Relaxed structures from a DFT study of Sc on Cu's site at the 1/2⟨110⟩ edge dislocation in Cu (Fm-3m)

They can include metastable forms and reference structures, such as a clean host or a free molecule. Learned potentials proposed many of the starting structures, and made any amorphous part.

The defect in the dipole's cell (Cu743Sc), relaxed in PBEsol with the first 504 atoms held:
744
Lattice="39.2928 0 0 0.0652 24.6673 2.1821 0 0 8.7284" pbc="T T T"
Cu 5.089 1.185 0.643
Cu 7.713 1.241 0.63
Cu 12.999 1.242 0.629
Cu 15.63 1.194 0.639
Cu 10.354 1.254 0.627
Cu 18.799 7.198 0.646
Cu 26.096 0.787 0.714
Cu 28.706 0.751 0.716
Cu 23.487 0.863 0.704
Cu 20.872 0.974 0.684
Cu 2.47 1.083 0.664
Cu 18.251 1.096 0.66
Cu 4.413 7.314 0.707
Cu 16.393 7.328 0.745
Cu 6.801 7.376 0.841
Cu 14.007 7.36 0.882
Cu 9.194 7.347 0.952
Cu 11.606 7.337 0.968
Cu 11.69 3.262 1.247
Cu 1.09 3.043 1.344
Cu 19.637 3.057 1.338
Cu 3.714 3.163 1.313
Cu 6.355 3.248 1.277
Cu 14.358 3.248 1.267
Cu 17.007 3.177 1.303
Cu 9.016 3.266 1.251
Cu 25.071 9.005 1.345
Cu 27.552 8.967 1.328
Cu 27.433 2.8 1.384
Cu 30.016 2.782 1.385
Cu 32.599 2.797 1.386
Cu 35.184 2.846 1.381
Cu 22.25 2.94 1.364
Cu 24.846 2.852 1.379
Cu 37.776 2.931 1.367
Cu 22.6 9.085 1.366
Cu 20.147 9.207 1.397
Cu 3.089 9.328 1.43
Cu 17.708 9.346 1.448
Cu 22.742 15.31 1.433
Cu 5.526 9.432 1.498
Cu 15.269 9.433 1.52
Cu 20.303 15.45 1.482
Cu 15.375 15.643 1.532
Cu 17.848 15.568 1.511
Cu 7.921 15.679 1.546
Cu 12.893 15.679 1.548
Cu 10.399 9.442 1.607
Cu 12.832 9.444 1.587
Cu 7.966 9.455 1.571
Cu 10.407 15.689 1.554
Cu 10.356 5.27 1.825
Cu 13.034 5.269 1.841
Cu 4.961 5.233 1.935
Cu 15.742 5.24 1.909
Cu 7.671 5.276 1.856
Cu 21.044 5.02 2.031
Cu 38.989 5.01 2.039
Cu 2.3 5.124 2.001
Cu 18.425 5.138 1.986
Cu 28.745 4.833 2.072
Cu 31.298 4.831 2.073
Cu 23.625 4.925 2.056
Cu 26.189 4.862 2.068
Cu 33.853 4.858 2.071
Cu 36.414 4.918 2.061
Cu 23.883 11.112 2.106
Cu 26.346 11.054 2.075
Cu 21.429 11.22 2.137
Cu 24.061 17.325 2.143
Cu 18.982 11.357 2.171
Cu 4.266 11.46 2.203
Cu 6.72 11.522 2.248
Cu 16.533 11.468 2.212
Cu 21.652 17.459 2.234
Cu 24.803 23.457 2.235
Cu 22.181 23.559 2.213
Cu 19.561 23.681 2.189
Cu 3.9 23.779 2.171
Cu 16.947 23.789 2.17
Cu 6.506 23.856 2.16
Cu 9.114 23.892 2.158
Cu 11.727 23.894 2.159
Cu 14.338 23.862 2.16
Cu 9.175 11.532 2.286
Cu 11.625 11.528 2.291
Cu 14.078 11.518 2.26
Cu 19.193 17.585 2.266
Cu 6.636 17.729 2.274
Cu 14.188 17.732 2.275
Cu 16.699 17.677 2.273
Cu 9.154 17.755 2.276
Cu 11.671 17.755 2.277
Cu 3.779 1.138 2.835
Cu 6.399 1.22 2.817
Cu 14.316 1.224 2.814
Cu 16.941 1.15 2.831
Cu 9.031 1.251 2.81
Cu 11.678 1.251 2.809
Cu 24.998 6.94 2.784
Cu 27.512 6.899 2.781
Cu 30.03 6.886 2.78
Cu 32.547 6.896 2.782
Cu 35.064 6.934 2.784
Cu 22.495 7.017 2.787
Cu 37.572 7.008 2.784
Cu 0.765 7.115 2.794
Cu 20.02 7.13 2.805
Cu 3.209 7.248 2.841
Cu 25.143 13.148 2.826
Cu 24.791 0.82 2.893
Cu 27.4 0.765 2.898
Cu 22.18 0.915 2.877
Cu 1.16 1.023 2.858
Cu 19.562 1.036 2.854
Cu 17.591 7.269 2.869
Cu 22.69 13.235 2.871
Cu 20.244 13.369 2.907
Cu 17.794 13.494 2.938
Cu 5.608 7.36 2.953
Cu 15.2 7.36 2.996
Cu 5.47 13.57 2.965
Cu 7.936 13.607 2.993
Cu 10.403 13.612 3.007
Cu 12.869 13.604 2.997
Cu 15.334 13.572 2.97
Cu 20.692 19.578 3.042
Cu 18.099 19.684 3.009
Cu 7.864 19.8 2.985
Cu 10.417 19.815 2.985
Cu 12.971 19.803 2.987
Cu 15.529 19.76 2.993
Cu 12.81 7.347 3.118
Cu 7.995 7.365 3.088
Cu 23.334 19.458 3.099
Cu 10.399 7.336 3.155
Cu 7.683 3.263 3.444
Cu 10.353 3.264 3.428
Cu 13.026 3.259 3.437
Cu 20.946 2.996 3.534
Cu 39.077 2.984 3.539
Cu 2.4 3.104 3.512
Cu 18.324 3.12 3.504
Cu 5.032 3.214 3.477
Cu 15.685 3.222 3.467
Cu 23.833 9.04 3.537
Cu 26.311 8.982 3.518
Cu 28.795 8.958 3.506
Cu 26.14 2.821 3.565
Cu 28.725 2.787 3.567
Cu 31.308 2.786 3.568
Cu 33.891 2.817 3.567
Cu 23.549 2.892 3.555
Cu 36.479 2.884 3.558
Cu 21.371 9.142 3.562
Cu 1.87 9.259 3.587
Cu 18.926 9.278 3.602
Cu 4.307 9.389 3.643
Cu 23.96 15.253 3.582
Cu 21.523 15.38 3.643
Cu 14.05 9.445 3.74
Cu 16.489 9.4 3.664
Cu 6.747 9.452 3.719
Cu 19.077 15.513 3.68
Cu 16.613 15.611 3.704
Cu 6.678 15.664 3.721
Cu 9.164 15.687 3.733
Cu 11.65 15.686 3.735
Cu 14.135 15.665 3.723
Cu 22.108 21.536 3.732
Cu 19.487 21.659 3.703
Cu 6.545 21.821 3.673
Cu 14.296 21.827 3.674
Cu 16.885 21.76 3.683
Cu 9.128 21.856 3.671
Cu 11.711 21.858 3.672
Cu 9.183 9.448 3.778
Cu 11.615 9.441 3.786
Cu 24.745 21.429 3.769
Cu 9.018 5.274 4.016
Cu 11.693 5.269 4.009
Cu 17.093 5.196 4.133
Cu 6.315 5.265 4.074
Cu 14.385 5.262 4.051
Cu 24.909 4.889 4.246
Cu 35.132 4.884 4.25
Cu 22.338 4.968 4.228
Cu 37.699 4.961 4.234
Cu 0.993 5.065 4.204
Cu 19.741 5.077 4.194
Cu 3.622 5.183 4.154
Cu 27.468 4.844 4.253
Cu 30.021 4.828 4.255
Cu 32.575 4.841 4.255
Cu 25.114 11.077 4.273
Cu 22.654 11.16 4.304
Cu 20.205 11.288 4.336
Cu 5.203 23.822 4.347
Cu 15.642 23.831 4.346
Cu 7.809 23.879 4.34
Cu 10.42 23.897 4.341
Cu 13.033 23.882 4.341
Cu 17.758 11.419 4.373
Cu 5.492 11.499 4.407
Cu 15.305 11.501 4.418
Cu 22.862 17.388 4.38
Cu 20.428 17.526 4.438
Cu 26.115 23.425 4.424
Cu 23.492 23.503 4.407
Cu 20.87 23.62 4.383
Cu 18.253 23.739 4.361
Cu 7.948 11.531 4.452
Cu 10.4 11.53 4.475
Cu 12.851 11.526 4.461
Cu 17.949 17.636 4.453
Cu 7.895 17.745 4.457
Cu 12.93 17.747 4.459
Cu 15.445 17.709 4.456
Cu 10.413 17.758 4.459
Cu 20.872 0.974 5.048
Cu 2.47 1.083 5.029
Cu 18.251 1.096 5.024
Cu 5.089 1.185 5.007
Cu 7.713 1.241 4.994
Cu 12.999 1.242 4.993
Cu 15.63 1.194 5.003
Cu 10.354 1.254 4.991
Cu 26.254 6.915 4.964
Cu 28.771 6.889 4.962
Cu 31.288 6.888 4.963
Cu 33.806 6.911 4.966
Cu 23.744 6.974 4.967
Cu 36.32 6.966 4.966
Cu 21.253 7.069 4.975
Cu 38.819 7.058 4.969
Cu 1.993 7.179 4.992
Cu 18.799 7.198 5.011
Cu 23.916 13.183 5.031
Cu 26.096 0.787 5.079
Cu 28.706 0.751 5.08
Cu 23.487 0.863 5.068
Cu 4.413 7.314 5.071
Cu 16.393 7.328 5.109
Cu 21.467 13.3 5.072
Cu 19.02 13.436 5.105
Cu 16.565 13.54 5.136
Cu 6.801 7.376 5.206
Cu 14.007 7.36 5.246
Cu 6.703 13.594 5.162
Cu 9.17 13.612 5.185
Cu 11.636 13.61 5.187
Cu 14.101 13.593 5.167
Cu 22.005 19.517 5.248
Cu 19.391 19.634 5.205
Cu 16.812 19.727 5.182
Cu 6.586 19.781 5.169
Cu 9.141 19.811 5.166
Cu 11.694 19.812 5.167
Cu 14.249 19.785 5.171
Cu 9.194 7.347 5.316
Cu 11.606 7.337 5.332
Cu 24.681 19.411 5.322
Cu 6.355 3.248 5.641
Cu 14.358 3.248 5.632
Cu 9.016 3.266 5.615
Cu 11.69 3.262 5.612
Cu 27.433 2.8 5.749
Cu 35.184 2.846 5.746
Cu 22.25 2.94 5.728
Cu 24.846 2.852 5.743
Cu 37.776 2.931 5.731
Cu 1.09 3.043 5.708
Cu 19.637 3.057 5.702
Cu 3.714 3.163 5.677
Cu 17.007 3.177 5.668
Cu 25.071 9.005 5.709
Cu 27.552 8.967 5.693
Cu 22.6 9.085 5.73
Cu 30.016 2.782 5.75
Cu 32.599 2.797 5.75
Cu 20.147 9.207 5.761
Cu 3.089 9.328 5.794
Cu 17.708 9.346 5.812
Cu 22.742 15.31 5.798
Cu 20.303 15.45 5.846
Cu 5.526 9.432 5.862
Cu 15.269 9.433 5.884
Cu 7.966 9.455 5.936
Cu 15.375 15.643 5.896
Cu 17.848 15.568 5.875
Cu 7.921 15.679 5.91
Cu 10.407 15.689 5.918
Cu 12.893 15.679 5.912
Cu 23.424 21.477 5.933
Cu 20.795 21.598 5.898
Cu 18.184 21.713 5.874
Cu 5.251 21.791 5.859
Cu 7.837 21.843 5.854
Cu 13.003 21.847 5.855
Cu 15.589 21.798 5.86
Cu 10.42 21.861 5.854
Cu 10.399 9.442 5.971
Cu 12.832 9.444 5.951
Cu 7.671 5.276 6.22
Cu 10.356 5.27 6.189
Cu 13.034 5.268 6.205
Cu 18.425 5.138 6.35
Cu 4.961 5.233 6.299
Cu 15.742 5.24 6.273
Cu 28.745 4.833 6.436
Cu 31.298 4.831 6.437
Cu 23.625 4.925 6.421
Cu 26.189 4.862 6.432
Cu 33.853 4.858 6.435
Cu 36.414 4.918 6.425
Cu 21.044 5.02 6.395
Cu 38.989 5.01 6.403
Cu 2.3 5.124 6.365
Cu 26.346 11.054 6.439
Cu 23.883 11.112 6.471
Cu 21.429 11.22 6.501
Cu 18.982 11.357 6.535
Cu 24.061 17.325 6.507
Cu 3.9 23.779 6.536
Cu 16.947 23.789 6.534
Cu 6.506 23.856 6.524
Cu 9.114 23.892 6.523
Cu 11.727 23.894 6.523
Cu 14.338 23.862 6.525
Cu 4.266 11.46 6.567
Cu 6.72 11.522 6.612
Cu 9.175 11.532 6.65
Cu 14.078 11.518 6.624
Cu 16.533 11.468 6.577
Cu 21.652 17.459 6.599
Cu 19.193 17.585 6.631
Cu 6.636 17.729 6.638
Cu 14.188 17.732 6.639
Cu 16.699 17.677 6.637
Cu 9.154 17.755 6.641
Cu 11.671 17.755 6.642
Cu 24.803 23.457 6.599
Cu 22.181 23.559 6.577
Cu 19.561 23.681 6.553
Cu 11.625 11.528 6.655
Cu 24.998 6.94 7.148
Cu 27.512 6.899 7.145
Cu 30.03 6.886 7.144
Cu 32.547 6.896 7.146
Cu 35.064 6.934 7.148
Cu 37.572 7.008 7.148
Cu 22.18 0.915 7.241
Cu 1.16 1.023 7.222
Cu 19.562 1.036 7.218
Cu 3.779 1.138 7.199
Cu 6.399 1.22 7.181
Cu 14.316 1.224 7.178
Cu 16.941 1.15 7.195
Cu 9.031 1.251 7.173
Cu 11.678 1.251 7.173
Cu 22.495 7.017 7.151
Cu 0.765 7.115 7.157
Cu 20.02 7.13 7.168
Cu 3.209 7.248 7.204
Cu 17.591 7.269 7.233
Cu 25.143 13.148 7.19
Cu 22.69 13.235 7.235
Cu 24.791 0.82 7.256
Cu 27.4 0.765 7.262
Cu 5.608 7.36 7.316
Cu 20.244 13.369 7.271
Cu 17.794 13.494 7.303
Cu 5.47 13.57 7.33
Cu 15.334 13.572 7.334
Cu 7.864 19.8 7.349
Cu 10.417 19.815 7.349
Cu 15.2 7.36 7.36
Cu 7.936 13.607 7.357
Cu 10.403 13.612 7.371
Cu 12.869 13.604 7.362
Cu 20.692 19.578 7.406
Cu 18.099 19.684 7.374
Cu 12.971 19.803 7.351
Cu 15.529 19.76 7.357
Cu 10.399 7.336 7.519
Cu 12.809 7.347 7.482
Cu 7.995 7.365 7.452
Cu 23.334 19.458 7.463
Cu 5.032 3.214 7.841
Cu 15.685 3.222 7.83
Cu 7.683 3.263 7.808
Cu 10.353 3.264 7.792
Cu 13.026 3.259 7.801
Cu 26.14 2.821 7.929
Cu 28.725 2.787 7.931
Cu 31.308 2.786 7.932
Cu 33.891 2.817 7.931
Cu 23.549 2.892 7.919
Cu 36.479 2.884 7.921
Cu 20.946 2.996 7.898
Cu 39.077 2.984 7.902
Cu 2.4 3.104 7.875
Cu 18.324 3.12 7.868
Cu 23.833 9.04 7.901
Cu 26.311 8.982 7.882
Cu 28.795 8.958 7.869
Cu 21.371 9.142 7.926
Cu 23.96 15.253 7.947
Cu 1.87 9.259 7.951
Cu 18.926 9.278 7.965
Cu 4.307 9.389 8.007
Cu 16.489 9.4 8.028
Cu 21.523 15.379 8.007
Cu 19.077 15.513 8.045
Cu 6.545 21.821 8.037
Cu 14.296 21.827 8.038
Cu 16.885 21.76 8.048
Cu 9.128 21.856 8.036
Cu 11.711 21.858 8.036
Cu 9.183 9.448 8.142
Cu 14.05 9.445 8.104
Cu 6.747 9.452 8.083
Cu 16.613 15.611 8.069
Cu 6.678 15.664 8.086
Cu 9.164 15.687 8.098
Cu 11.65 15.686 8.099
Cu 14.135 15.665 8.088
Cu 24.745 21.429 8.134
Cu 22.108 21.536 8.097
Cu 19.487 21.659 8.067
Cu 11.615 9.441 8.15
Cu 6.315 5.265 8.438
Cu 9.018 5.274 8.38
Cu 11.693 5.269 8.373
Cu 14.385 5.262 8.414
Cu 3.622 5.183 8.518
Cu 17.093 5.196 8.497
Cu 27.468 4.844 8.616
Cu 30.021 4.828 8.618
Cu 32.575 4.841 8.619
Cu 24.909 4.889 8.609
Cu 35.132 4.884 8.613
Cu 22.338 4.968 8.592
Cu 37.699 4.961 8.597
Cu 0.993 5.065 8.568
Cu 19.741 5.077 8.558
Cu 25.114 11.077 8.637
Cu 22.654 11.16 8.668
Cu 20.205 11.288 8.699
Cu 17.758 11.419 8.737
Cu 22.862 17.388 8.744
Cu 20.87 23.62 8.748
Cu 18.253 23.739 8.725
Cu 5.203 23.822 8.711
Cu 15.642 23.831 8.711
Cu 7.809 23.879 8.705
Cu 10.42 23.897 8.706
Cu 13.033 23.882 8.706
Cu 5.492 11.499 8.771
Cu 7.948 11.531 8.816
Cu 10.4 11.53 8.839
Cu 12.851 11.526 8.825
Cu 15.305 11.501 8.782
Cu 20.428 17.526 8.803
Cu 17.949 17.636 8.818
Cu 7.895 17.745 8.822
Cu 12.93 17.747 8.823
Cu 15.445 17.709 8.821
Cu 10.413 17.758 8.824
Cu 26.115 23.425 8.789
Cu 23.492 23.503 8.771
Cu 26.254 6.915 9.328
Cu 28.771 6.889 9.326
Cu 31.288 6.888 9.327
Cu 33.806 6.911 9.329
Cu 23.744 6.974 9.331
Cu 36.32 6.966 9.33
Cu 21.253 7.069 9.338
Cu 38.819 7.058 9.332
Cu 1.993 7.179 9.356
Cu 23.916 13.183 9.396
Cu 21.467 13.3 9.436
Cu 19.02 13.436 9.47
Cu 16.565 13.54 9.501
Cu 6.703 13.594 9.527
Cu 9.17 13.612 9.549
Cu 14.101 13.593 9.532
Cu 16.812 19.727 9.546
Cu 6.586 19.781 9.534
Cu 9.141 19.811 9.531
Cu 11.694 19.812 9.532
Cu 14.249 19.785 9.536
Cu 11.636 13.61 9.552
Cu 22.005 19.517 9.613
Cu 19.391 19.634 9.57
Cu 24.681 19.411 9.687
Cu 18.184 21.713 10.239
Cu 5.251 21.791 10.224
Cu 7.837 21.843 10.218
Cu 13.003 21.847 10.22
Cu 15.589 21.798 10.224
Cu 10.42 21.861 10.219
Cu 23.424 21.477 10.297
Cu 20.795 21.598 10.263
Cu 31.314 0.754 0.715
Cu 33.924 0.791 0.709
Cu 36.533 0.861 0.703
Cu 39.152 0.972 0.691
Cu 30.037 8.953 1.323
Cu 32.524 8.959 1.331
Cu 35.009 8.993 1.345
Cu 37.483 9.072 1.362
Cu 0.648 9.19 1.386
Cu 25.177 15.215 1.362
Cu 34.927 15.165 1.409
Cu 37.356 15.31 1.439
Cu 0.514 15.435 1.483
Cu 2.972 15.557 1.51
Cu 5.441 15.639 1.53
Cu 28.831 17.304 1.916
Cu 31.236 17.297 1.921
Cu 26.44 17.283 2.003
Cu 28.812 11.034 2.054
Cu 31.277 11.028 2.057
Cu 33.744 11.04 2.081
Cu 36.209 11.095 2.109
Cu 38.664 11.205 2.134
Cu 33.617 17.234 2.123
Cu 1.818 11.34 2.164
Cu 36.072 17.352 2.2
Cu 38.494 17.452 2.228
Cu 27.43 23.405 2.247
Cu 30.07 23.391 2.249
Cu 32.703 23.412 2.242
Cu 35.34 23.464 2.229
Cu 37.985 23.577 2.225
Cu 1.293 23.672 2.195
Cu 1.648 17.575 2.272
Cu 4.133 17.67 2.273
Cu 27.597 13.118 2.781
Cu 30.049 13.114 2.766
Cu 32.5 13.109 2.79
Cu 30.01 0.749 2.898
Cu 32.622 0.766 2.897
Cu 35.23 0.818 2.89
Cu 37.839 0.907 2.878
Cu 34.956 13.113 2.853
Cu 37.407 13.226 2.874
Cu 0.562 13.354 2.905
Cu 3.012 13.481 2.935
Cu 0.157 19.571 3.05
Cu 2.742 19.676 3.015
Cu 5.309 19.755 2.993
Cu 36.83 19.475 3.129
Cu 26.037 19.385 3.182
Cu 28.734 19.375 3.225
Cu 31.41 19.368 3.213
Cu 34.109 19.38 3.172
Cu 31.28 8.954 3.507
Cu 33.767 8.972 3.519
Cu 36.248 9.028 3.534
Cu 26.397 15.199 3.506
Cu 28.831 15.2 3.454
Cu 31.265 15.194 3.463
Cu 33.701 15.172 3.544
Cu 38.715 9.127 3.553
Cu 36.145 15.243 3.603
Cu 38.589 15.365 3.644
Cu 1.743 15.499 3.678
Cu 4.204 15.604 3.703
Cu 38.049 21.538 3.75
Cu 1.364 21.65 3.711
Cu 3.959 21.752 3.686
Cu 27.401 21.386 3.8
Cu 30.073 21.38 3.809
Cu 32.734 21.388 3.788
Cu 35.398 21.43 3.755
Cu 27.632 17.294 4.127
Cu 30.036 17.307 4.086
Cu 27.578 11.04 4.243
Cu 30.044 11.031 4.233
Cu 32.51 11.032 4.249
Cu 32.421 17.276 4.179
Cu 34.977 11.055 4.282
Cu 37.438 11.146 4.302
Cu 0.597 11.27 4.328
Cu 25.25 17.288 4.255
Cu 34.852 17.277 4.28
Cu 3.042 11.404 4.364
Cu 37.293 17.377 4.366
Cu 0.414 17.513 4.439
Cu 28.751 23.394 4.43
Cu 31.393 23.399 4.429
Cu 34.029 23.437 4.407
Cu 36.654 23.501 4.403
Cu 39.28 23.613 4.392
Cu 2.599 23.729 4.366
Cu 2.887 17.626 4.454
Cu 5.384 17.704 4.455
Cu 28.82 13.114 4.949
Cu 26.369 13.127 4.984
Cu 31.272 13.11 4.956
Cu 33.726 13.114 5.002
Cu 36.182 13.172 5.041
Cu 31.316 0.754 5.08
Cu 33.928 0.79 5.076
Cu 36.536 0.86 5.066
Cu 39.145 0.961 5.051
Cu 38.637 13.278 5.071
Cu 1.789 13.419 5.101
Cu 4.242 13.531 5.132
Cu 1.449 19.623 5.214
Cu 4.026 19.719 5.183
Cu 35.444 19.409 5.329
Cu 38.13 19.505 5.268
Cu 27.389 19.376 5.392
Cu 30.067 19.376 5.412
Cu 32.733 19.392 5.362
Cu 30.04 15.197 5.632
Cu 30.036 8.95 5.685
Cu 32.524 8.957 5.694
Cu 35.009 8.99 5.711
Cu 37.483 9.07 5.725
Cu 0.65 9.185 5.748
Cu 25.176 15.214 5.725
Cu 27.612 15.197 5.655
Cu 32.475 15.188 5.677
Cu 34.922 15.211 5.759
Cu 37.379 15.282 5.798
Cu 0.524 15.43 5.844
Cu 2.974 15.555 5.873
Cu 5.442 15.639 5.894
Cu 34.067 21.442 5.928
Cu 36.713 21.469 5.931
Cu 39.346 21.585 5.909
Cu 2.661 21.703 5.88
Cu 26.069 21.399 5.968
Cu 28.735 21.383 5.99
Cu 31.403 21.39 5.989
Cu 28.827 17.306 6.271
Cu 31.226 17.295 6.299
Cu 28.809 11.031 6.417
Cu 31.272 11.016 6.417
Cu 33.744 11.036 6.444
Cu 26.438 17.282 6.366
Cu 33.631 17.303 6.353
Cu 36.101 17.297 6.443
Cu 36.21 11.094 6.47
Cu 38.67 11.191 6.494
Cu 1.82 11.338 6.527
Cu 38.497 17.438 6.601
Cu 1.65 17.571 6.627
Cu 4.134 17.669 6.637
Cu 27.429 23.405 6.61
Cu 30.069 23.395 6.613
Cu 32.712 23.414 6.607
Cu 35.346 23.463 6.593
Cu 37.962 23.548 6.576
Cu 1.29 23.669 6.559
Cu 27.594 13.117 7.145
Cu 30.041 13.103 7.128
Cu 32.487 13.078 7.148
Cu 37.842 0.911 7.243
Cu 34.957 13.119 7.199
Cu 37.421 13.193 7.232
Cu 30.008 0.75 7.263
Cu 32.621 0.767 7.261
Cu 35.231 0.821 7.255
Cu 0.567 13.346 7.269
Cu 3.013 13.48 7.299
Cu 0.146 19.562 7.416
Cu 2.743 19.674 7.378
Cu 5.308 19.755 7.357
Cu 26.039 19.383 7.546
Cu 36.769 19.434 7.485
Cu 34.048 19.505 7.473
Cu 28.73 19.376 7.591
Cu 31.404 19.377 7.588
Cu 28.822 15.197 7.822
Cu 31.245 15.172 7.821
Cu 31.281 8.952 7.872
Cu 33.767 8.971 7.883
Cu 36.248 9.027 7.899
Cu 38.715 9.125 7.919
Cu 33.681 15.141 7.873
Cu 26.394 15.199 7.869
Cu 36.166 15.201 7.949
Cu 38.6 15.349 8.004
Cu 1.747 15.496 8.044
Cu 3.957 21.751 8.05
Cu 4.205 15.603 8.066
Cu 35.402 21.456 8.134
Cu 38.03 21.525 8.095
Cu 1.357 21.646 8.072
Cu 27.398 21.387 8.164
Cu 30.066 21.383 8.176
Cu 32.714 21.418 8.17
Cu 32.358 17.25 8.496
Cu 27.612 17.296 8.494
Cu 29.986 17.303 8.451
Cu 27.578 11.04 8.609
Cu 30.043 11.027 8.598
Cu 32.51 11.027 8.614
Cu 34.977 11.057 8.641
Cu 25.241 17.287 8.622
Sc 34.844 17.379 8.649
Cu 37.439 11.141 8.667
Cu 0.596 11.27 8.695
Cu 3.041 11.405 8.729
Cu 37.356 17.36 8.749
Cu 39.274 23.609 8.75
Cu 2.595 23.727 8.728
Cu 0.463 17.511 8.803
Cu 2.905 17.626 8.818
Cu 5.392 17.705 8.819
Cu 28.747 23.395 8.795
Cu 31.383 23.404 8.798
Cu 34.029 23.438 8.783
Cu 36.661 23.511 8.769
Cu 26.37 13.127 9.348
Cu 28.823 13.113 9.317
Cu 31.274 13.107 9.321
Cu 33.727 13.103 9.361
Cu 36.184 13.159 9.405
Cu 38.63 13.286 9.438
Cu 1.786 13.42 9.468
Cu 4.24 13.532 9.496
Cu 4.027 19.72 9.549
Cu 38.128 19.517 9.623
Cu 1.452 19.626 9.575
Cu 32.794 19.344 9.73
Cu 27.387 19.377 9.759
Cu 30.07 19.372 9.774
Cu 35.506 19.55 9.763
Cu 27.612 15.197 10.022
Cu 30.048 15.199 9.999
Cu 32.49 15.191 10.027
Cu 2.661 21.704 10.242
Cu 26.069 21.4 10.333
Cu 34.044 21.426 10.331
Cu 36.768 21.538 10.319
Cu 0.059 21.593 10.269
Cu 28.734 21.382 10.354
Cu 31.405 21.372 10.35
